Relaxed structures: In0.625Al0.375As0.5Sb0.5/In0.4375Ga0.5625Sb on Al0.5625Ga0.4375Sb(001)

Each layer is strained to the substrate's lattice, and an alloy is one quasirandom cell.

Bulk In0.625Al0.375As0.5Sb0.5, strained in its (001) plane (6 Al, 8 As, 10 In and 8 Sb atoms), relaxed in r2SCAN+rVV10:
32
Lattice="8.6833 0 0 0 8.6833 0 0 0 12.3226" pbc="T T T"
Al 4.331 0.004 0.841
In 4.268 4.322 0.754
Al 0.106 4.447 0.848
In 8.669 8.615 0.93
As 2.288 0.071 2.254
As 2.102 4.285 2.283
As 6.375 8.653 2.314
Sb 6.588 4.371 2.365
Al 2.161 2.157 3.6
Al 6.52 2.026 3.709
In 2.24 6.535 3.725
Al 6.407 6.654 3.801
Sb 0.039 2.022 5.23
Sb 4.309 2.158 5.158
As 4.405 6.566 5.214
Sb 8.613 6.636 5.315
In 4.366 4.448 6.736
In 8.662 4.308 6.85
In 4.265 8.613 6.866
Al 0.125 0.004 6.976
As 2.119 8.631 8.426
Sb 6.591 8.65 8.447
Sb 2.222 4.368 8.49
Sb 6.46 4.371 8.539
In 2.259 2.041 10.028
In 2.17 6.615 10.15
In 6.396 2.136 10.152
In 6.523 6.54 10.276
As 4.299 2.02 11.709
Sb 0.02 2.245 11.692
As 0.048 6.456 11.745
As 4.306 6.647 11.737

Bulk In0.4375Ga0.5625Sb, strained in its (001) plane (9 Ga, 7 In and 16 Sb atoms), relaxed in r2SCAN+rVV10:
32
Lattice="8.6833 0 0 0 8.6833 0 0 0 12.8751" pbc="T T T"
In 8.65 8.641 0.85
Ga 4.383 4.375 0.866
In 8.648 4.381 0.85
Ga 4.385 8.643 0.872
Sb 2.268 4.439 2.414
Sb 2.257 8.578 2.437
Sb 6.434 0.001 2.548
Sb 6.417 4.342 2.526
In 2.213 2.181 4.048
Ga 2.222 6.494 4.042
Ga 6.457 2.187 4.059
Ga 6.469 6.499 4.05
Sb 0.003 6.438 5.503
Sb 8.579 2.262 5.611
Sb 4.346 6.51 5.627
Sb 4.436 2.167 5.735
Ga 4.369 4.375 7.189
Ga 8.638 4.388 7.179
Ga 4.383 8.645 7.193
In 8.649 8.655 7.198
Sb 2.279 0.004 8.743
Sb 2.173 4.345 8.651
Sb 6.49 4.44 8.766
Sb 6.408 8.585 8.858
In 2.244 2.2 10.436
In 6.45 2.194 10.441
In 2.23 6.489 10.432
Ga 6.445 6.488 10.434
Sb 8.58 6.51 11.945
Sb 0.008 2.171 12.063
Sb 4.44 6.496 12.159
Sb 4.348 2.178 12.278

A superlattice of the two layers (11 Al, 12 As, 14 Ga, 23 In and 36 Sb atoms), relaxed in r2SCAN:
96
Lattice="8.6833 0 0 0 8.6833 0 0 0 37.8057" pbc="T T T"
Al 0.071 4.356 0.75
In 4.297 4.329 0.778
Al 4.364 8.68 0.849
In 8.656 8.656 0.778
As 2.257 0.077 2.179
As 2.07 4.256 2.215
As 6.419 8.644 2.292
Sb 6.618 4.368 2.369
Al 2.148 2.147 3.566
Al 6.53 2.018 3.699
In 2.203 6.526 3.665
Al 6.431 6.651 3.794
Sb 4.302 2.153 5.13
Sb 0.044 2.015 5.224
As 4.387 6.563 5.164
Sb 8.619 6.635 5.322
In 4.362 4.452 6.721
In 4.261 8.605 6.848
In 8.661 4.299 6.852
Al 0.129 0.004 6.977
As 2.117 8.63 8.428
Sb 6.592 8.647 8.445
Sb 2.22 4.368 8.495
Sb 6.456 4.37 8.544
In 2.241 2.037 10.04
In 6.399 2.13 10.168
In 2.153 6.616 10.165
In 6.527 6.543 10.293
As 4.286 2.009 11.709
Sb 0.017 2.244 11.746
As 4.297 6.662 11.738
As 0.045 6.464 11.799
In 4.247 4.324 13.05
Al 4.32 0.008 13.187
Al 0.11 4.452 13.238
In 8.668 8.619 13.34
As 2.318 0.069 14.657
As 2.142 4.295 14.655
Sb 6.528 4.375 14.685
As 6.33 8.659 14.697
Al 2.222 2.173 15.993
Al 6.451 2.061 16.067
In 2.321 6.531 16.149
Al 6.325 6.628 16.155
Sb 0.014 2.128 17.479
Sb 8.574 6.564 17.539
Sb 4.323 2.174 17.678
As 4.44 6.535 17.765
Ga 4.389 4.435 19.15
In 8.642 4.337 19.184
Ga 4.36 8.61 19.192
In 8.676 0.016 19.287
Sb 2.279 4.441 20.736
Sb 2.288 8.591 20.834
Sb 6.405 0.012 20.9
Sb 6.405 4.344 20.858
In 2.235 2.207 22.417
Ga 6.427 2.196 22.419
Ga 2.225 6.481 22.405
Ga 6.471 6.501 22.402
Sb 0.003 6.44 23.874
Sb 8.575 2.266 23.96
Sb 4.351 6.504 23.999
Sb 4.435 2.176 24.131
Ga 4.371 4.381 25.584
Ga 8.638 4.384 25.552
Ga 4.384 8.641 25.579
In 8.654 8.665 25.576
Sb 2.172 4.346 27.044
Sb 2.281 0.006 27.143
Sb 6.495 4.438 27.157
Sb 6.413 8.589 27.253
In 2.255 2.206 28.849
In 2.234 6.487 28.838
Ga 6.448 6.483 28.832
In 6.456 2.2 28.85
Sb 8.58 6.493 30.351
Sb 0.012 2.187 30.482
Sb 4.448 6.489 30.575
Sb 4.36 2.186 30.706
In 8.644 8.634 32.113
Ga 4.389 4.38 32.195
In 8.655 4.39 32.174
Ga 4.402 8.638 32.171
Sb 2.248 8.568 33.695
Sb 2.273 4.45 33.759
Sb 6.426 4.35 33.872
Sb 6.459 8.667 33.854
In 2.194 2.141 35.332
Ga 6.483 2.166 35.378
Ga 2.22 6.538 35.367
Ga 6.481 6.509 35.418
Sb 0.029 6.433 36.881
Sb 4.423 2.056 36.998
Sb 8.6 2.244 36.952
Sb 4.329 6.607 36.974
